Relaxed structures from a DFT study of the Σ9 (552)/(-1-12)[1-10] asymmetric tilt grain boundary in CsCl-type IrAl

They can include metastable forms and reference structures, such as a clean host or a free molecule. Learned potentials proposed many of the starting structures, and made any amorphous part.

One form of the boundary (64 Al and 64 Ir atoms), relaxed in r2SCAN:
128
Lattice="4.2336 0 0 0 15.5552 0.0008 0 -3.5685 27.0593" pbc="T T T"
Al 0 0 0
Ir 0 7.778 0
Al 2.117 6.341 0.377
Ir 2.117 14.134 0.452
Ir 0 4.897 0.717
Al 0 12.698 0.847
Al 2.117 3.453 1.164
Ir 2.117 11.248 1.281
Ir 0 2.004 1.566
Al 0 9.777 1.701
Ir 2.117 8.355 2.046
Al 2.117 0.586 2.084
Al 0 6.909 2.429
Ir 0 14.712 2.478
Ir 2.117 5.478 2.755
Al 2.117 13.271 2.952
Al 0 4.076 3.095
Ir 0 11.844 3.251
Ir 2.117 2.604 3.562
Al 2.117 10.357 3.761
Al 0 1.164 4.117
Ir 0 8.878 4.079
Ir 2.117 -0.257 4.553
Al 2.117 7.428 4.597
Ir 0 6.021 4.787
Al 0 13.899 4.944
Ir 0 3.312 5.401
Ir 2.117 12.436 5.385
Al 0 10.927 5.501
Al 2.117 4.805 5.689
Al 2.117 1.835 6.054
Ir 2.117 9.379 6.137
Ir 0 0.33 6.61
Al 0 7.828 6.83
Ir 0 5.256 7.44
Al 0 12.953 7.398
Al 0 2.661 7.647
Ir 0 10.377 7.752
Al 2.117 -0.842 8.396
Ir 2.117 1.671 8.617
Al 2.117 4.4 8.566
Ir 2.117 7.002 8.625
Ir 2.117 12.17 8.643
Al 2.117 9.511 8.691
Al 0 0.8 9.758
Al 0 6.11 9.79
Ir 0 13.858 9.822
Ir 0 3.476 9.907
Ir 0 8.629 9.97
Al 0 11.294 9.979
Ir 2.117 -0.043 11.049
Al 2.117 2.554 11.048
Al 2.117 12.947 11.045
Ir 2.117 5.168 11.077
Al 2.117 7.751 11.056
Ir 2.117 10.361 11.159
Al 0 -0.921 12.258
Ir 0 1.694 12.255
Al 0 4.298 12.313
Ir 0 6.86 12.321
Al 0 9.464 12.339
Ir 0 12.053 12.383
Ir 2.117 -1.784 13.53
Al 2.117 0.799 13.473
Ir 2.117 3.406 13.505
Al 2.117 5.994 13.53
Ir 2.117 8.582 13.554
Al 2.117 11.19 13.586
Ir 0 -0.065 14.677
Al 0 2.524 14.721
Ir 0 5.128 14.738
Al 0 7.691 14.747
Ir 0 10.294 14.804
Al 0 12.909 14.801
Ir 2.117 1.627 15.9
Al 2.117 -0.958 16.015
Al 2.117 4.238 16.004
Ir 2.117 6.82 15.982
Al 2.117 9.434 16.012
Ir 2.117 12.031 16.01
Al 0 0.694 17.08
Ir 0 3.359 17.089
Ir 0 -1.87 17.237
Ir 0 8.512 17.153
Al 0 5.878 17.269
Al 0 11.188 17.302
Ir 2.117 -0.182 18.416
Al 2.117 2.477 18.368
Ir 2.117 4.986 18.434
Ir 2.117 10.317 18.443
Al 2.117 7.589 18.494
Al 2.117 12.83 18.663
Ir 0 1.611 19.307
Al 0 9.327 19.413
Ir 0 6.732 19.619
Al 0 -0.965 19.661
Al 0 4.16 20.229
Ir 0 11.658 20.449
Ir 2.117 2.61 20.923
Al 2.117 10.153 21.005
Al 2.117 7.183 21.37
Al 0 1.061 21.558
Ir 2.117 -0.447 21.674
Ir 0 8.676 21.659
Al 0 -1.911 22.116
Ir 0 5.967 22.273
Al 2.117 4.561 22.462
Ir 2.117 12.245 22.506
Al 0 10.824 22.942
Ir 0 3.11 22.981
Al 2.117 1.631 23.298
Ir 2.117 9.384 23.497
Ir 0 0.144 23.808
Al 0 7.912 23.964
Al 2.117 -1.283 24.108
Ir 2.117 6.51 24.304
Ir 0 -2.724 24.582
Al 0 5.079 24.631
Ir 2.117 3.633 25.014
Al 2.117 11.402 24.975
Al 0 2.211 25.358
Ir 0 9.985 25.493
Ir 2.117 0.741 25.779
Al 2.117 8.535 25.896
Al 0 -0.71 26.212
Ir 0 7.091 26.342
Ir 2.117 -2.146 26.608
Al 2.117 5.647 26.683

One form of the boundary (67 Al and 67 Ir atoms), relaxed in r2SCAN:
134
Lattice="4.2336 0 0.0005 0 15.5552 0.005 1.2465 -5.4765 28.295" pbc="T T T"
Al 3.17 3.168 0.163
Ir 3.182 10.95 0.27
Ir 1.051 1.726 0.544
Al 1.062 9.503 0.642
Al 3.174 0.301 1.002
Ir 3.177 8.07 1.019
Al 1.056 6.62 1.426
Ir 1.063 14.409 1.453
Ir 3.168 5.19 1.774
Al 3.177 12.975 1.917
Al 1.051 3.762 2.164
Ir 1.064 11.543 2.272
Ir 3.163 2.309 2.536
Al 3.182 10.068 2.729
Al 1.06 0.875 3.043
Ir 1.069 8.634 3.059
Ir 3.186 -0.536 3.438
Al 3.178 7.206 3.478
Ir 1.047 5.732 3.805
Al 1.05 13.575 3.994
Al 3.162 4.271 4.323
Ir 3.159 12.117 4.338
Ir 1.068 2.881 4.491
Al 1.105 10.715 4.643
Ir 3.268 9.211 5.132
Al 3.163 1.58 5.222
Ir 1.083 0.12 5.479
Al 1.095 7.734 5.598
Ir 3.167 6.271 5.786
Al 3.118 14.195 5.786
Al 0.926 4.886 6.472
Ir 0.828 12.791 6.557
Ir 0.641 2.438 7.029
Al 0.522 10.143 7.003
Al 2.821 11.99 7.872
Al 2.754 1.591 8.02
Ir 2.637 -0.964 8.103
Ir 2.812 4.284 8.099
Al 2.731 6.872 8.07
Ir 2.656 9.413 8.128
Al 0.563 13.741 9.118
Al 0.583 8.49 9.192
Ir 0.602 0.75 9.337
Al 0.675 3.383 9.279
Ir 0.649 5.966 9.308
Ir 0.614 11.188 9.269
Al 2.734 -0.11 10.493
Ir 2.752 2.484 10.52
Al 2.753 5.073 10.466
Ir 2.74 7.673 10.52
Al 2.74 10.282 10.459
Ir 2.731 12.853 10.477
Ir 0.621 -1.003 11.724
Al 0.631 1.59 11.694
Al 0.625 6.783 11.686
Ir 0.623 9.402 11.694
Al 0.616 11.995 11.683
Ir 0.629 4.176 11.75
Al 2.74 -1.865 12.911
Ir 2.742 0.728 12.948
Al 2.744 3.318 12.934
Ir 2.744 5.918 12.931
Al 2.74 8.519 12.912
Ir 2.738 11.108 12.924
Ir 0.625 -2.734 14.148
Al 0.625 5.044 14.148
Ir 0.625 7.652 14.126
Al 0.622 10.239 14.143
Al 0.627 -0.151 14.153
Ir 0.625 2.436 14.17
Ir 2.741 9.36 15.349
Ir 2.746 -1.02 15.372
Al 2.743 1.569 15.384
Ir 2.74 4.17 15.366
Al 2.739 6.77 15.362
Al 2.743 11.952 15.385
Ir 4.854 5.912 16.547
Al 4.867 -1.907 16.614
Ir 4.86 0.686 16.603
Al 4.858 3.305 16.611
Al 4.853 8.498 16.602
Ir 4.862 11.091 16.573
Ir 2.752 -2.765 17.819
Al 2.744 -0.194 17.837
Ir 2.743 2.415 17.777
Al 2.73 5.015 17.831
Ir 2.732 7.604 17.776
Al 2.749 10.198 17.803
Ir 4.869 -1.1 19.028
Ir 4.834 4.122 18.988
Al 4.809 6.705 19.018
Ir 4.881 9.338 18.96
Al 4.9 1.598 19.105
Al 4.92 -3.654 19.179
Ir 2.827 0.675 20.169
Al 2.753 3.216 20.227
Ir 2.672 5.804 20.198
Ir 2.847 11.052 20.194
Al 2.729 8.497 20.277
Al 2.663 -1.902 20.424
Al 4.962 -0.055 21.294
Ir 4.842 7.649 21.268
Ir 4.656 -2.703 21.74
Al 4.557 5.202 21.825
Al 2.365 -4.107 22.511
Ir 2.316 3.817 22.511
Al 4.388 2.354 22.698
Ir 4.4 9.967 22.817
Al 2.32 8.508 23.074
Ir 2.215 0.877 23.165
Al 4.379 -0.628 23.653
Ir 4.416 7.207 23.806
Ir 2.325 -2.03 23.958
Al 2.321 5.817 23.974
Al 4.433 -3.488 24.302
Ir 4.437 4.356 24.492
Al 2.306 2.882 24.819
Ir 2.297 10.624 24.858
Ir 4.415 1.454 25.238
Al 4.424 9.213 25.254
Al 2.301 0.019 25.567
Ir 2.32 7.779 25.76
Ir 4.42 -1.455 26.024
Al 4.432 6.326 26.132
Al 2.306 -2.887 26.38
Ir 2.315 4.898 26.523
Ir 4.42 -4.321 26.844
Al 4.427 3.468 26.871
Ir 2.306 2.018 27.278
Al 2.309 9.787 27.295
Al 4.421 0.585 27.654
Ir 4.433 8.362 27.752
Ir 2.301 -0.862 28.027
Al 2.314 6.92 28.134

One form of the boundary (65 Al and 65 Ir atoms), relaxed in r2SCAN:
130
Lattice="4.2336 0 0 0 15.5552 0.0027 2.1168 3.328 27.5764" pbc="T T T"
Al 2.117 0 0
Ir 2.117 7.778 0
Al 4.234 6.346 0.359
Ir 4.234 14.129 0.481
Ir 2.117 4.906 0.674
Al 2.117 12.682 0.925
Al 4.234 3.458 1.12
Ir 4.234 11.243 1.303
Ir 2.117 2 1.524
Al 2.117 9.798 1.755
Al 4.234 0.566 2.063
Ir 4.234 8.366 2.051
Al 2.117 6.957 2.424
Ir 2.117 14.702 2.525
Ir 4.234 5.488 2.719
Al 2.117 4.09 3.011
Al 4.234 13.253 2.975
Ir 2.117 11.83 3.338
Ir 4.234 2.581 3.498
Al 4.234 10.392 3.733
Al 2.117 1.116 4.088
Ir 2.117 8.921 4.137
Al 4.234 7.477 4.58
Ir 4.234 15.256 4.623
Ir 2.117 6.035 4.723
Al 2.117 13.784 5.138
Ir 2.117 3.3 5.278
Ir 4.234 12.371 5.377
Al 4.234 4.819 5.554
Al 4.234 1.892 5.937
Ir 4.234 9.55 6.069
Al 2.117 11.045 6.233
Ir 2.117 15.884 6.726
Al 2.117 7.898 6.765
Ir 2.117 5.246 7.291
Al 4.234 14.401 7.31
Al 2.117 2.709 7.512
Ir 4.234 11.948 8.092
Ir 4.234 1.702 8.418
Al 4.234 4.36 8.39
Ir 4.234 6.98 8.368
Al 4.234 9.442 8.431
Al 2.117 11.217 9.294
Ir 2.117 13.818 9.3
Al 2.117 16.297 9.45
Al 2.117 6.094 9.598
Ir 2.117 8.632 9.593
Ir 2.117 3.477 9.738
Al 4.234 12.955 10.462
Ir 4.234 10.363 10.725
Ir 4.234 15.515 10.71
Al 4.234 2.552 10.825
Al 4.234 7.747 10.772
Ir 4.234 5.173 10.857
Ir 2.117 12.059 11.835
Al 2.117 14.61 11.794
Al 2.117 9.472 11.941
Ir 2.117 1.684 11.994
Al 2.117 4.311 12.107
Ir 2.117 6.864 12.063
Al 4.234 11.19 13.107
Ir 4.234 13.75 13.053
Al 4.234 16.344 13.128
Ir 4.234 8.593 13.207
Ir 4.234 3.417 13.264
Al 4.234 6.007 13.297
Al 2.117 12.881 14.278
Ir 2.117 15.471 14.312
Al 2.117 2.544 14.448
Ir 2.117 10.295 14.369
Ir 2.117 5.138 14.523
Al 2.117 7.698 14.469
Ir 4.234 12.024 15.513
Al 4.234 14.577 15.469
Al 4.234 9.416 15.635
Ir 4.234 17.204 15.582
Ir 4.234 6.829 15.74
Al 4.234 4.278 15.782
Ir 2.117 13.715 16.718
Al 2.117 11.141 16.804
Al 2.117 16.336 16.75
Ir 2.117 3.373 16.865
Ir 2.117 8.525 16.851
Al 2.117 5.933 17.114
Ir 4.234 15.411 17.837
Ir 4.234 10.256 17.983
Al 4.234 12.794 17.977
Al 4.234 2.591 18.126
Ir 4.234 5.07 18.276
Al 4.234 7.671 18.281
Al 2.117 9.446 19.145
Ir 2.117 11.908 19.207
Al 2.117 14.528 19.186
Ir 2.117 17.186 19.158
Ir 2.117 6.94 19.484
Al 4.234 16.179 20.064
Al 2.117 4.487 20.266
Ir 4.234 13.642 20.285
Ir 4.234 3.004 20.85
Al 4.234 10.99 20.811
Al 4.234 7.843 21.343
Ir 2.117 9.338 21.507
Al 2.117 16.996 21.639
Al 2.117 14.069 22.022
Ir 2.117 6.517 22.199
Ir 4.234 15.588 22.297
Al 4.234 5.104 22.438
Ir 4.234 12.853 22.853
Ir 2.117 3.632 22.952
Al 2.117 11.411 22.996
Ir 4.234 9.967 23.439
Al 4.234 17.772 23.488
Al 2.117 8.496 23.843
Ir 2.117 16.307 24.078
Ir 4.234 7.058 24.238
Al 2.117 5.635 24.601
Al 4.234 14.798 24.565
Ir 2.117 13.4 24.857
Ir 4.234 4.186 25.051
Al 4.234 11.931 25.151
Ir 2.117 10.522 25.525
Al 2.117 18.322 25.513
Al 4.234 9.09 25.821
Ir 4.234 16.888 26.052
Ir 2.117 7.645 26.273
Al 2.117 15.43 26.456
Al 4.234 6.206 26.651
Ir 4.234 13.982 26.902
Ir 2.117 4.759 27.094
Al 2.117 12.542 27.217

One form of the boundary (134 Al and 134 Ir atoms), relaxed in r2SCAN:
268
Lattice="8.4672 0 0 0 15.5552 -0.0093 0.0005 -0.3022 28.3305" pbc="T T T"
Al 3.173 3.157 0.203
Al 7.411 3.159 0.211
Ir 3.175 10.969 0.176
Ir 7.409 10.968 0.179
Ir 1.054 1.73 0.635
Ir 5.296 1.73 0.645
Al 1.053 9.525 0.598
Al 5.298 9.53 0.609
Al 3.171 0.301 0.987
Al 7.412 0.288 1.046
Ir 3.174 8.072 0.951
Ir 7.41 8.063 0.99
Al 1.05 6.618 1.421
Al 5.301 6.613 1.441
Ir 1.057 14.42 1.42
Ir 5.294 14.418 1.433
Ir 3.175 5.163 1.815
Ir 7.409 5.16 1.827
Al 3.173 12.961 1.826
Al 7.411 12.967 1.861
Ir 1.049 11.541 2.212
Ir 5.302 11.542 2.216
Al 1.057 3.743 2.32
Al 5.294 3.744 2.326
Al 3.175 10.088 2.59
Al 7.41 10.096 2.612
Ir 3.175 2.312 2.671
Ir 7.409 2.318 2.691
Ir 1.053 8.652 2.967
Ir 5.298 8.652 2.971
Al 1.041 0.871 3.158
Al 5.31 0.872 3.165
Al 3.173 7.262 3.288
Al 7.411 7.198 3.427
Ir 3.175 15.023 3.393
Ir 7.409 14.976 3.486
Ir 1.053 5.759 3.812
Ir 5.299 5.759 3.819
Al 1.036 13.539 3.921
Al 5.316 13.538 3.928
Ir 3.176 12.065 4.191
Ir 7.409 12.055 4.268
Al 3.175 4.316 4.357
Al 7.41 4.349 4.42
Ir 1.061 2.908 4.801
Ir 5.29 2.908 4.804
Al 1.057 10.601 4.752
Al 5.294 10.6 4.754
Ir 3.175 9.227 4.945
Ir 7.41 9.193 4.953
Al 3.175 1.506 5.096
Al 7.41 1.537 5.11
Ir 0.992 0.01 5.601
Ir 5.361 0.009 5.603
Ir 3.174 6.505 5.561
Al 3.174 14.106 5.603
Ir 7.41 6.489 5.777
Al 1.065 7.981 5.794
Al 5.286 7.98 5.795
Al 7.409 13.926 6.011
Al 1.01 5.046 6.27
Al 5.342 5.046 6.272
Ir 5.274 12.548 6.266
Ir 1.077 12.551 6.265
Ir 3.175 3.518 6.931
Ir 7.409 3.492 7.047
Al 3.174 11.05 7.001
Al 7.409 11.084 6.985
Al 3.175 0.608 7.493
Al 7.409 0.694 7.504
Ir 7.408 8.574 7.545
Ir 3.176 8.52 7.556
Al 3.175 5.953 7.793
Ir 3.176 13.629 7.846
Al 1.072 2.49 8.378
Al 5.278 2.489 8.377
Al 1.004 7.658 8.615
Al 5.347 7.656 8.615
Ir 1.058 -0.09 8.708
Ir 5.294 -0.09 8.718
Ir 1.066 5.018 8.729
Ir 5.284 5.016 8.727
Ir 1.044 10.344 8.675
Ir 5.306 10.341 8.679
Al 0.918 12.885 8.685
Al 5.435 12.884 8.683
Ir 7.409 1.648 9.825
Ir 3.175 1.679 9.826
Al 3.174 4.167 9.837
Al 7.409 4.181 9.759
Al 7.41 14.55 9.79
Ir 7.41 6.781 9.915
Al 3.175 9.445 9.851
Al 7.409 9.421 9.865
Ir 3.174 6.821 10.007
Ir 3.175 11.954 10.006
Ir 7.409 11.995 9.975
Al 3.174 14.633 10.016
Al 1.053 0.755 11.055
Al 5.298 0.754 11.055
Ir 1.045 3.304 11.107
Ir 5.305 3.303 11.103
Al 1.04 5.913 11.112
Al 5.311 5.909 11.104
Ir 1.065 8.524 11.118
Ir 5.285 8.519 11.12
Al 1.064 11.101 11.089
Al 5.286 11.099 11.09
Ir 1.045 13.712 11.159
Ir 5.305 13.708 11.154
Ir 7.41 -0.126 12.322
Al 7.409 2.448 12.297
Al 3.176 2.457 12.294
Ir 3.175 5.039 12.332
Ir 7.409 5.026 12.33
Al 7.411 7.628 12.291
Al 3.174 12.817 12.342
Al 7.41 12.812 12.345
Ir 3.174 -0.122 12.366
Al 3.172 7.655 12.369
Ir 3.174 10.214 12.384
Ir 7.409 10.203 12.369
Ir 1.062 1.568 13.548
Ir 5.289 1.568 13.544
Al 1.058 4.161 13.529
Al 5.293 4.154 13.525
Ir 1.054 6.771 13.549
Ir 5.297 6.762 13.538
Al 5.3 14.534 13.541
Al 1.054 9.358 13.563
Al 5.297 9.354 13.558
Ir 1.057 11.948 13.573
Ir 5.293 11.943 13.574
Al 1.051 14.54 13.567
Al 3.168 0.702 14.789
Al 7.416 0.696 14.763
Ir 3.174 3.293 14.756
Ir 7.41 3.288 14.757
Al 3.17 5.882 14.772
Al 7.414 5.878 14.768
Ir 3.171 8.474 14.792
Ir 7.413 8.465 14.782
Al 3.175 11.082 14.806
Al 7.409 11.075 14.801
Ir 3.179 13.668 14.786
Ir 7.406 13.668 14.782
Ir 5.293 5.023 15.946
Al 1.058 2.424 15.985
Al 5.293 2.419 15.989
Ir 1.058 5.033 15.961
Al 1.056 7.608 16.039
Al 5.295 7.581 15.961
Ir 1.058 10.21 16
Ir 5.293 10.197 15.998
Al 1.059 12.789 16.033
Al 5.292 12.779 16.036
Ir 1.057 15.362 16.008
Ir 5.293 15.358 15.964
Ir 3.163 1.528 17.176
Ir 7.422 1.524 17.172
Al 3.181 4.138 17.24
Al 7.403 4.135 17.242
Ir 3.182 6.717 17.211
Ir 7.403 6.713 17.212
Al 3.156 9.328 17.226
Al 7.428 9.324 17.218
Ir 3.162 11.933 17.227
Ir 7.422 11.932 17.224
Al 3.169 14.482 17.275
Al 7.415 14.481 17.275
Al 5.293 0.603 18.314
Ir 5.292 3.283 18.325
Ir 5.293 8.416 18.323
Ir 1.059 3.241 18.355
Ir 1.058 8.455 18.415
Al 1.058 0.686 18.54
Al 1.058 5.815 18.466
Al 5.293 5.791 18.479
Al 5.293 11.069 18.493
Ir 1.058 13.588 18.506
Ir 5.292 13.557 18.504
Al 1.058 11.055 18.571
Al 3.033 2.352 19.647
Al 7.55 2.351 19.645
Ir 3.184 10.22 19.603
Ir 7.401 10.218 19.602
Ir 3.174 15.326 19.612
Ir 7.41 15.326 19.622
Ir 3.161 4.895 19.651
Ir 7.424 4.892 19.655
Al 3.121 7.58 19.716
Al 7.463 7.578 19.716
Al 3.189 12.747 19.953
Al 7.395 12.746 19.952
Ir 5.291 1.607 20.484
Al 5.293 9.283 20.538
Ir 1.059 6.662 20.785
Ir 5.292 6.716 20.775
Al 1.059 14.542 20.826
Al 5.292 14.628 20.837
Al 1.058 4.152 21.345
Al 5.293 4.186 21.33
Ir 1.058 11.744 21.283
Ir 5.292 11.718 21.4
Ir 3.193 2.688 22.064
Ir 7.391 2.685 22.066
Al 3.126 10.19 22.059
Al 7.458 10.19 22.06
Al 1.058 1.31 22.319
Al 3.182 7.256 22.536
Al 7.402 7.255 22.536
Ir 1.058 8.747 22.553
Al 5.293 1.13 22.727
Ir 3.107 15.227 22.727
Ir 7.476 15.226 22.729
Ir 5.293 8.731 22.769
Al 1.058 13.699 23.22
Al 5.293 13.73 23.234
Ir 1.058 6.043 23.377
Ir 5.292 6.009 23.385
Ir 3.177 12.328 23.527
Ir 7.407 12.328 23.53
Al 3.173 4.636 23.576
Al 7.41 4.635 23.579
Al 1.057 10.887 23.91
Al 5.293 10.92 23.973
Ir 1.058 3.181 24.062
Ir 5.292 3.172 24.139
Al 3.152 1.698 24.403
Al 7.432 1.697 24.409
Ir 3.169 9.477 24.512
Ir 7.415 9.477 24.518
Ir 1.058 0.26 24.844
Ir 5.292 0.213 24.937
Al 1.056 8.038 24.904
Al 5.294 7.974 25.042
Al 3.157 14.364 25.165
Al 7.427 14.365 25.172
Ir 3.17 6.584 25.36
Ir 7.415 6.584 25.364
Ir 1.058 12.918 25.64
Al 1.058 5.14 25.718
Al 5.293 5.148 25.741
Ir 5.292 12.924 25.659
Al 3.173 11.492 26.005
Al 7.411 11.493 26.011
Ir 3.165 3.694 26.114
Ir 7.419 3.695 26.118
Al 1.057 2.269 26.469
Al 5.294 2.276 26.504
Ir 1.058 10.076 26.503
Ir 5.292 10.074 26.516
Ir 3.174 0.818 26.898
Ir 7.411 0.816 26.91
Al 3.167 8.624 26.89
Al 7.417 8.618 26.909
Ir 1.057 7.173 27.34
Al 1.056 14.948 27.284
Al 5.296 14.935 27.343
Ir 5.294 7.164 27.379
Al 3.17 5.706 27.721
Al 7.415 5.711 27.733
Ir 3.171 13.506 27.685
Ir 7.414 13.506 27.695
Al 1.056 12.077 28.12
Al 5.295 12.08 28.128
Ir 1.059 4.268 28.151
Ir 5.292 4.267 28.154
